Relaxed structures: P-4m2 InGaSb2(100) [zincblende (110)] on P21/m Bi2In4S9(001)

3 cells of InGaSb2(100) on 2 of Bi2In4S9(001), with [011] along [010]; the film is strained by +2.1% and +0.4% in the plane and −0.6% along its normal. The learned potential PET-MAD placed the film on the substrate, for up to three pairs of terminations. DFT then relaxed up to 6 Å on each side of the interface, with the rest of the substrate held and the rest of the film rigid, and the same atoms of each slab alone.

The interface (16 Bi, 15 Ga, 47 In, 72 S and 30 Sb atoms), relaxed in r2SCAN+rVV10:
180
Lattice="7.8496 0 0 0 11.127 0 0 0 67.2" pbc="T T F"
S 2.934 2.212 7.152
S 6.859 2.212 7.152
S 0.987 8.761 7.667
S 4.912 8.761 7.667
In 0.974 3.622 8.034
In 4.898 3.622 8.034
S 2.939 5.414 8.45
S 6.864 5.414 8.45
Bi 0.988 0.069 8.567
Bi 4.913 0.069 8.567
In 2.947 7.975 9.268
In 6.872 7.975 9.268
S 2.95 10.498 10.227
S 6.874 10.498 10.227
S 0.979 2.996 10.511
S 4.903 2.996 10.511
S 0.984 7.207 10.817
S 4.908 7.207 10.817
In 2.941 4.548 10.895
In 6.866 4.548 10.895
Bi 0.981 10.96 12.941
Bi 4.906 10.96 12.941
S 2.944 1.674 13.287
S 6.868 1.674 13.287
S 2.944 5.205 13.272
S 6.868 5.205 13.272
In 0.981 6.854 13.314
In 4.906 6.854 13.314
S 2.944 8.853 13.664
S 6.868 8.853 13.664
S 0.981 10.969 15.53
S 4.906 10.969 15.53
In 2.944 1.841 15.88
In 6.868 1.841 15.88
S 0.981 3.49 15.922
S 4.906 3.49 15.922
S 0.981 7.021 15.907
S 4.906 7.021 15.907
Bi 2.944 8.863 16.253
Bi 6.868 8.863 16.253
In 0.981 4.766 18.006
In 4.906 4.766 18.006
S 2.944 0.719 18.125
S 6.868 0.719 18.125
S 2.944 6.057 18.795
S 6.868 6.057 18.795
S 0.981 9.226 19.648
S 4.906 9.226 19.648
In 0.981 0.733 19.732
In 4.906 0.733 19.732
S 0.981 3.285 20.12
S 4.906 3.285 20.12
In 2.944 4.758 21.144
In 6.868 4.758 21.144
Bi 2.944 8.914 21.45
Bi 6.868 8.914 21.45
S 2.944 0.433 21.625
S 6.868 0.433 21.625
S 0.981 6.323 21.967
S 4.906 6.323 21.967
S 2.944 3.588 23.425
S 6.868 3.588 23.425
S 0.981 9.478 23.767
S 4.906 9.478 23.767
Bi 0.981 0.997 23.943
Bi 4.906 0.997 23.943
In 0.981 5.153 24.248
In 4.906 5.153 24.248
S 2.944 6.626 25.272
S 6.868 6.626 25.272
S 2.944 0.685 25.744
S 6.868 0.685 25.744
In 2.944 9.178 25.66
In 6.868 9.178 25.66
S 0.981 3.854 26.597
S 4.906 3.854 26.597
S 0.981 9.192 27.267
S 4.906 9.192 27.267
In 2.944 5.145 27.386
In 6.868 5.145 27.386
Bi 0.981 1.049 29.14
Bi 4.906 1.049 29.14
S 2.944 2.89 29.485
S 6.868 2.89 29.485
S 2.944 6.421 29.47
S 6.868 6.421 29.47
In 0.981 8.07 29.512
In 4.906 8.07 29.512
S 2.944 10.069 29.862
S 6.868 10.069 29.862
S 0.981 1.058 31.728
S 4.906 1.058 31.728
In 2.944 3.057 32.078
In 6.868 3.057 32.078
S 0.981 4.706 32.12
S 4.906 4.706 32.12
S 0.981 8.237 32.105
S 4.906 8.237 32.105
Bi 2.944 10.078 32.451
Bi 6.868 10.078 32.451
In 0.962 5.945 34.233
In 4.937 5.983 34.217
S 2.888 1.913 34.328
S 6.894 1.953 34.264
S 6.889 7.119 35.186
S 2.938 7.154 35.156
S 4.902 10.273 35.289
S 0.883 10.334 35.505
In 4.93 1.784 35.816
In 0.934 1.849 35.942
S 4.826 4.376 36.237
S 1.029 4.368 36.347
Bi 3.012 9.574 36.881
Bi 6.984 10.081 37.421
In 6.854 5.496 37.523
S 3.11 1.054 37.643
S 6.764 1.54 37.629
In 2.962 5.612 37.611
S 1.018 7.326 38.237
S 4.958 7.497 38.156
Ga 2.896 1.303 39.938
Sb 3.416 3.961 39.944
Ga 6.071 4.643 39.986
Sb 0.695 10.824 39.98
Ga 0.541 8.181 40.319
Sb 5.822 7.312 40.459
Sb 4.315 0.286 42.073
In 7.077 0.886 42.08
Sb 7.154 3.712 42.215
In 1.978 4.619 42.245
In 4.267 8.631 42.34
Sb 1.78 7.396 42.467
Ga 3.165 0.979 44.403
Ga 5.847 4.66 44.373
Sb 5.852 7.403 44.373
Sb 0.629 11.109 44.371
Sb 3.341 3.652 44.462
Ga 0.482 8.428 44.507
Sb 4.414 0.095 46.619
In 7.098 0.975 46.625
Sb 7.031 3.804 46.619
In 1.865 4.684 46.625
Sb 1.798 7.513 46.619
In 4.481 8.393 46.625
Ga 3.18 0.971 48.828
Sb 3.287 3.675 48.834
Ga 5.797 4.68 48.828
Sb 5.904 7.384 48.834
Ga 0.564 8.389 48.828
Sb 0.67 11.093 48.834
Sb 4.414 0.095 51.039
In 7.098 0.975 51.045
Sb 7.031 3.804 51.039
In 1.865 4.684 51.045
Sb 1.798 7.513 51.039
In 4.481 8.393 51.045
Ga 3.18 0.971 53.248
Ga 5.797 4.68 53.248
Ga 0.564 8.389 53.248
Sb 3.287 3.675 53.254
Sb 5.904 7.384 53.254
Sb 0.67 11.093 53.254
Sb 4.414 0.095 55.459
In 7.098 0.975 55.465
Sb 7.031 3.804 55.459
In 1.865 4.684 55.465
Sb 1.798 7.513 55.459
In 4.481 8.393 55.465
Ga 3.216 0.947 57.718
Sb 3.322 3.649 57.675
Ga 5.833 4.656 57.718
Sb 5.938 7.358 57.675
Ga 0.6 8.365 57.718
Sb 0.705 11.067 57.675
In 6.726 1.238 59.331
In 1.493 4.947 59.331
In 4.109 8.656 59.331
Sb 4.242 0.216 60.076
Sb 6.858 3.925 60.076
Sb 1.625 7.634 60.076

The strained slab of P-4m2 InGaSb2(100) [zincblende (110)] alone (15 Ga, 15 In and 30 Sb atoms), relaxed in r2SCAN+rVV10:
60
Lattice="7.8496 0 0 0 11.127 0 0 0 33.6" pbc="T T F"
Sb 0.543 0.07 6.609
Sb 3.159 3.779 6.607
Sb 5.776 7.487 6.609
Ga 2.804 1.252 7.461
Ga 5.42 4.959 7.46
Ga 0.186 8.669 7.462
In 7.135 0.974 9
In 1.902 4.683 8.999
In 4.519 8.392 9
Sb 4.444 0.095 9.189
Sb 7.061 3.804 9.189
Sb 1.828 7.513 9.189
Sb 3.263 3.707 11.296
Sb 5.879 7.415 11.296
Sb 0.646 11.124 11.296
Ga 3.166 0.997 11.366
Ga 5.783 4.705 11.366
Ga 0.55 8.415 11.366
Sb 4.419 0.108 13.539
In 7.102 0.988 13.546
Sb 7.035 3.817 13.539
In 1.869 4.697 13.546
Sb 1.802 7.526 13.539
In 4.486 8.406 13.546
Ga 3.185 0.984 15.749
Ga 5.801 4.693 15.749
Ga 0.568 8.402 15.749
Sb 3.292 3.688 15.755
Sb 5.908 7.397 15.755
Sb 0.675 11.106 15.755
Sb 4.419 0.108 17.959
In 7.102 0.988 17.965
Sb 7.035 3.817 17.959
In 1.869 4.697 17.965
Sb 1.802 7.526 17.959
In 4.486 8.406 17.965
Ga 3.185 0.984 20.169
Sb 3.292 3.688 20.175
Ga 5.801 4.693 20.169
Sb 5.908 7.397 20.175
Ga 0.568 8.402 20.169
Sb 0.675 11.106 20.175
Sb 4.419 0.108 22.379
In 7.102 0.988 22.385
Sb 7.035 3.817 22.379
In 1.869 4.697 22.385
Sb 1.802 7.526 22.379
In 4.486 8.406 22.385
Ga 3.221 0.96 24.638
Sb 3.326 3.662 24.595
Ga 5.837 4.669 24.638
Sb 5.943 7.371 24.595
Ga 0.604 8.378 24.638
Sb 0.71 11.08 24.595
In 6.73 1.252 26.252
In 1.497 4.96 26.252
In 4.114 8.669 26.252
Sb 4.246 0.229 26.997
Sb 6.863 3.938 26.997
Sb 1.63 7.647 26.997

The interface (16 Bi, 15 Ga, 47 In, 72 S and 30 Sb atoms), relaxed in r2SCAN+rVV10:
180
Lattice="7.8496 0 0 0 11.127 0 0 0 67.2" pbc="T T F"
S 2.934 2.212 7.013
S 6.859 2.212 7.013
S 0.987 8.761 7.528
S 4.912 8.761 7.528
In 0.974 3.622 7.896
In 4.898 3.622 7.896
S 2.939 5.414 8.312
S 6.864 5.414 8.312
Bi 0.988 0.069 8.428
Bi 4.913 0.069 8.428
In 2.947 7.975 9.129
In 6.872 7.975 9.129
S 2.95 10.498 10.088
S 6.874 10.498 10.088
S 0.979 2.996 10.372
S 4.903 2.996 10.372
S 0.984 7.207 10.678
S 4.908 7.207 10.678
In 2.941 4.548 10.756
In 6.866 4.548 10.756
Bi 0.981 10.96 12.802
Bi 4.906 10.96 12.802
S 2.944 1.674 13.148
S 6.868 1.674 13.148
S 2.944 5.205 13.133
S 6.868 5.205 13.133
In 0.981 6.854 13.175
In 4.906 6.854 13.175
S 2.944 8.853 13.525
S 6.868 8.853 13.525
S 0.981 10.969 15.391
S 4.906 10.969 15.391
In 2.944 1.841 15.741
In 6.868 1.841 15.741
S 0.981 3.49 15.783
S 4.906 3.49 15.783
S 0.981 7.021 15.768
S 4.906 7.021 15.768
Bi 2.944 8.863 16.113
Bi 6.868 8.863 16.113
In 0.981 4.766 17.867
In 4.906 4.766 17.867
S 2.944 0.719 17.986
S 6.868 0.719 17.986
S 2.944 6.057 18.656
S 6.868 6.057 18.656
S 0.981 9.226 19.509
S 4.906 9.226 19.509
In 0.981 0.733 19.593
In 4.906 0.733 19.593
S 0.981 3.285 19.981
S 4.906 3.285 19.981
In 2.944 4.758 21.005
In 6.868 4.758 21.005
Bi 2.944 8.914 21.311
Bi 6.868 8.914 21.311
S 2.944 0.433 21.486
S 6.868 0.433 21.486
S 0.981 6.323 21.828
S 4.906 6.323 21.828
S 2.944 3.588 23.287
S 6.868 3.588 23.287
S 0.981 9.478 23.628
S 4.906 9.478 23.628
Bi 0.981 0.997 23.804
Bi 4.906 0.997 23.804
In 0.981 5.153 24.109
In 4.906 5.153 24.109
S 2.944 6.626 25.133
S 6.868 6.626 25.133
In 2.944 9.178 25.521
In 6.868 9.178 25.521
S 2.944 0.685 25.605
S 6.868 0.685 25.605
S 0.981 3.854 26.458
S 4.906 3.854 26.458
S 0.981 9.192 27.128
S 4.906 9.192 27.128
In 2.944 5.145 27.247
In 6.868 5.145 27.247
Bi 0.981 1.049 29.001
Bi 4.906 1.049 29.001
S 2.944 2.89 29.346
S 6.868 2.89 29.346
S 2.944 6.421 29.331
S 6.868 6.421 29.331
In 0.981 8.07 29.373
In 4.906 8.07 29.373
S 2.944 10.069 29.723
S 6.868 10.069 29.723
S 0.981 1.058 31.589
S 4.906 1.058 31.589
In 2.944 3.057 31.939
In 6.868 3.057 31.939
S 0.981 4.706 31.981
S 4.906 4.706 31.981
S 0.981 8.237 31.966
S 4.906 8.237 31.966
Bi 2.944 10.078 32.312
Bi 6.868 10.078 32.312
In 1.014 5.871 34.148
In 4.884 5.981 34.085
S 2.901 1.867 34.176
S 6.872 2.069 34.188
S 2.924 7.311 34.775
S 6.888 7.04 35.066
S 4.981 10.233 35.217
S 0.85 10.3 35.338
In 4.886 1.835 35.726
In 0.952 1.814 35.818
S 4.709 4.434 36.174
S 1.115 4.336 36.258
Bi 2.962 9.458 36.722
Bi 6.86 10.033 37.175
In 6.871 5.528 37.303
S 3.043 0.993 37.463
S 6.731 1.491 37.499
In 2.947 5.474 37.795
S 1.111 7.293 37.985
S 4.914 7.467 38.219
In 6.296 4.375 39.838
In 2.974 1.12 40.006
Sb 0.509 10.944 40.033
Sb 3.461 3.887 40.122
In 0.64 8.187 40.294
Sb 5.843 7.172 40.501
Sb 4.655 11.09 42.054
Ga 7.239 0.755 42.227
Sb 7.501 3.456 42.196
Ga 2.138 4.529 42.335
Ga 4.483 8.426 42.348
Sb 2.121 7.196 42.388
In 3.324 0.826 44.394
In 6.007 4.549 44.358
Sb 5.828 7.405 44.433
Sb 3.325 3.645 44.51
In 0.649 8.294 44.494
Sb 0.613 11.104 44.455
Ga 7.241 0.856 46.646
Ga 2.008 4.565 46.646
Ga 4.625 8.274 46.646
Sb 7.348 3.56 46.652
Sb 2.115 7.269 46.652
Sb 4.731 10.978 46.652
In 3.309 0.86 48.862
Sb 3.242 3.689 48.856
In 5.926 4.569 48.862
Sb 5.859 7.398 48.856
In 0.693 8.278 48.862
Sb 0.626 11.107 48.856
Ga 7.241 0.856 51.066
Sb 7.348 3.56 51.072
Ga 2.008 4.565 51.066
Sb 2.115 7.269 51.072
Ga 4.625 8.274 51.066
Sb 4.731 10.978 51.072
In 3.309 0.86 53.282
Sb 3.242 3.689 53.276
In 5.926 4.569 53.282
Sb 5.859 7.398 53.276
In 0.693 8.278 53.282
Sb 0.626 11.107 53.276
Ga 7.241 0.856 55.486
Sb 7.348 3.56 55.492
Ga 2.008 4.565 55.486
Sb 2.115 7.269 55.492
Ga 4.625 8.274 55.486
Sb 4.731 10.978 55.492
Sb 3.292 3.657 57.643
Sb 5.908 7.366 57.643
Sb 0.675 11.075 57.643
In 3.371 0.823 57.8
In 5.987 4.532 57.8
In 0.754 8.241 57.8
Ga 6.88 1.103 59.351
Ga 1.647 4.812 59.351
Ga 4.264 8.521 59.351
Sb 7.233 3.636 60.2
Sb 2 7.345 60.2
Sb 4.617 11.054 60.2

The strained slab of P-4m2 InGaSb2(100) [zincblende (110)] alone (15 Ga, 15 In and 30 Sb atoms), relaxed in r2SCAN+rVV10:
60
Lattice="7.8496 0 0 0 11.127 0 0 0 33.6" pbc="T T F"
Sb 0.433 0.119 6.627
Sb 3.049 3.828 6.627
Sb 5.666 7.537 6.627
In 2.938 1.129 7.344
In 5.554 4.838 7.344
In 0.321 8.547 7.344
Ga 7.271 0.843 8.979
Sb 7.371 3.55 9.013
Ga 2.037 4.552 8.979
Sb 2.138 7.259 9.013
Ga 4.654 8.261 8.979
Sb 4.755 10.968 9.013
In 3.308 0.868 11.225
Sb 3.225 3.704 11.226
In 5.925 4.577 11.225
Sb 5.841 7.413 11.226
In 0.692 8.286 11.225
Sb 0.608 11.122 11.226
Ga 7.232 0.866 13.432
Sb 7.338 3.57 13.437
Ga 1.999 4.575 13.432
Sb 2.105 7.279 13.437
Ga 4.615 8.284 13.432
Sb 4.722 10.988 13.437
In 3.3 0.87 15.648
Sb 3.233 3.699 15.642
In 5.916 4.579 15.648
Sb 5.849 7.408 15.642
In 0.683 8.288 15.648
Sb 0.616 11.117 15.642
Ga 7.232 0.866 17.852
Sb 7.338 3.57 17.857
Ga 1.999 4.575 17.852
Sb 2.105 7.279 17.857
Ga 4.615 8.284 17.852
Sb 4.722 10.988 17.857
In 3.3 0.87 20.068
Sb 3.233 3.699 20.062
In 5.916 4.579 20.068
Sb 5.849 7.408 20.062
In 0.683 8.288 20.068
Sb 0.616 11.117 20.062
Ga 7.232 0.866 22.272
Sb 7.338 3.57 22.277
Ga 1.999 4.575 22.272
Sb 2.105 7.279 22.277
Ga 4.615 8.284 22.272
Sb 4.722 10.988 22.277
Sb 3.282 3.667 24.429
Sb 5.899 7.376 24.429
Sb 0.666 11.085 24.429
In 3.361 0.833 24.585
In 5.978 4.542 24.585
In 0.745 8.251 24.585
Ga 6.871 1.113 26.137
Ga 1.638 4.822 26.137
Ga 4.254 8.531 26.137
Sb 7.224 3.646 26.986
Sb 1.991 7.355 26.986
Sb 4.607 11.064 26.986

The interface (16 Bi, 15 Ga, 47 In, 72 S and 30 Sb atoms), relaxed in r2SCAN+rVV10:
180
Lattice="7.8496 0 0 0 11.127 0 0 0 67.2" pbc="T T F"
S 2.253 0.038 6.877
S 6.178 0.038 6.877
In 1.527 2.415 7.323
In 5.452 2.415 7.323
S 3.44 3.932 7.299
S 7.365 3.932 7.299
In 0.333 10.594 8.526
In 4.257 10.594 8.526
S 0.827 8.088 8.635
S 4.752 8.088 8.635
S 0.979 1.736 9.668
S 4.903 1.736 9.668
In 3.086 3.481 10.144
In 7.011 3.481 10.144
Bi 2.799 7.756 10.478
Bi 6.724 7.756 10.478
S 2.897 10.298 10.711
S 6.821 10.298 10.711
S 1.104 5.033 10.835
S 5.029 5.033 10.835
S 2.944 2.372 12.452
S 6.868 2.372 12.452
S 0.981 8.262 12.794
S 4.906 8.262 12.794
Bi 0.981 10.908 12.969
Bi 4.906 10.908 12.969
In 0.981 3.938 13.274
In 4.906 3.938 13.274
S 2.944 5.41 14.299
S 6.868 5.41 14.299
In 2.944 7.962 14.687
In 6.868 7.962 14.687
S 2.944 10.596 14.77
S 6.868 10.596 14.77
S 0.981 2.639 15.623
S 4.906 2.639 15.623
S 0.981 7.976 16.293
S 4.906 7.976 16.293
In 2.944 3.929 16.412
In 6.868 3.929 16.412
Bi 0.981 10.96 18.166
Bi 4.906 10.96 18.166
S 2.944 1.674 18.512
S 6.868 1.674 18.512
S 2.944 5.205 18.497
S 6.868 5.205 18.497
In 0.981 6.854 18.539
In 4.906 6.854 18.539
S 2.944 8.853 18.889
S 6.868 8.853 18.889
S 0.981 10.969 20.755
S 4.906 10.969 20.755
In 2.944 1.841 21.105
In 6.868 1.841 21.105
S 0.981 3.49 21.147
S 4.906 3.49 21.147
S 0.981 7.021 21.132
S 4.906 7.021 21.132
Bi 2.944 8.863 21.477
Bi 6.868 8.863 21.477
In 0.981 4.766 23.231
In 4.906 4.766 23.231
S 2.944 0.719 23.35
S 6.868 0.719 23.35
S 2.944 6.057 24.02
S 6.868 6.057 24.02
S 0.981 9.226 24.873
S 4.906 9.226 24.873
In 0.981 0.733 24.957
In 4.906 0.733 24.957
S 0.981 3.285 25.345
S 4.906 3.285 25.345
In 2.944 4.758 26.369
In 6.868 4.758 26.369
Bi 2.944 8.914 26.674
Bi 6.868 8.914 26.674
S 2.944 0.433 26.849
S 6.868 0.433 26.849
S 0.981 6.323 27.192
S 4.906 6.323 27.192
S 2.944 3.588 28.65
S 6.868 3.588 28.65
S 0.981 9.478 28.992
S 4.906 9.478 28.992
Bi 0.981 0.997 29.168
Bi 4.906 0.997 29.168
In 0.981 5.153 29.473
In 4.906 5.153 29.473
S 2.944 6.626 30.497
S 6.868 6.626 30.497
In 2.944 9.178 30.885
In 6.868 9.178 30.885
S 2.944 0.685 30.969
S 6.868 0.685 30.969
S 0.981 3.854 31.822
S 4.906 3.854 31.822
S 0.981 9.192 32.492
S 4.906 9.192 32.492
In 2.944 5.145 32.611
In 6.868 5.145 32.611
Bi 4.813 0.928 33.921
Bi 1.032 1.198 34.55
In 1.129 7.958 34.595
S 3.109 6.416 34.68
S 6.919 6.478 34.672
S 6.675 2.93 34.818
In 5.017 8.243 34.813
S 3.033 10.335 34.86
S 3.092 2.787 35.141
S 6.58 10.409 35.063
S 0.84 1.082 37.103
S 1.168 8.253 37.066
In 6.555 3.041 37.288
S 4.971 8.1 37.385
Bi 3.091 9.94 37.763
Bi 6.96 9.864 37.816
In 2.523 2.825 37.932
S 4.438 4.559 38.007
S 0.486 4.554 38.247
S 5.38 1.139 38.464
Ga 7.571 5.559 40.222
Sb 7.674 8.274 40.333
Sb 2.371 1.167 40.381
Sb 5.081 4.533 40.393
Ga 2.326 9.336 40.358
Ga 4.883 1.846 40.632
Sb 0.864 4.835 42.547
In 3.513 5.764 42.479
In 6.273 9.271 42.535
In 1 2.049 42.605
Sb 3.547 8.574 42.586
Sb 6.261 0.975 42.669
Sb 4.989 4.668 44.666
Sb 2.417 0.959 44.761
Ga 4.923 1.946 44.758
Ga 7.503 5.694 44.767
Sb 7.652 8.37 44.785
Ga 2.294 9.388 44.781
Sb 6.161 1.09 46.955
In 0.995 1.97 46.961
Sb 0.928 4.799 46.955
In 3.612 5.679 46.961
Sb 3.545 8.508 46.955
In 6.228 9.388 46.961
Sb 2.417 0.961 49.17
Ga 4.927 1.966 49.164
Sb 5.034 4.67 49.17
Ga 7.544 5.675 49.164
Sb 7.65 8.379 49.17
Ga 2.311 9.384 49.164
Sb 6.161 1.09 51.374
In 0.995 1.97 51.381
Sb 0.928 4.799 51.374
In 3.612 5.679 51.381
Sb 3.545 8.508 51.374
In 6.228 9.388 51.381
Sb 2.417 0.961 53.59
Ga 4.927 1.966 53.584
Sb 5.034 4.67 53.59
Ga 7.544 5.675 53.584
Sb 7.65 8.379 53.59
Ga 2.311 9.384 53.584
Sb 6.161 1.09 55.794
In 0.995 1.97 55.8
Sb 0.928 4.799 55.794
In 3.612 5.679 55.8
Sb 3.545 8.508 55.794
In 6.228 9.388 55.8
Sb 2.452 0.936 58.011
Sb 5.069 4.645 58.011
Sb 7.685 8.354 58.011
Ga 4.963 1.942 58.053
Ga 7.58 5.651 58.053
Ga 2.346 9.36 58.053
In 0.623 2.234 59.667
In 3.239 5.943 59.667
In 5.856 9.652 59.667
Sb 5.989 1.211 60.412
Sb 0.755 4.92 60.412
Sb 3.372 8.629 60.412
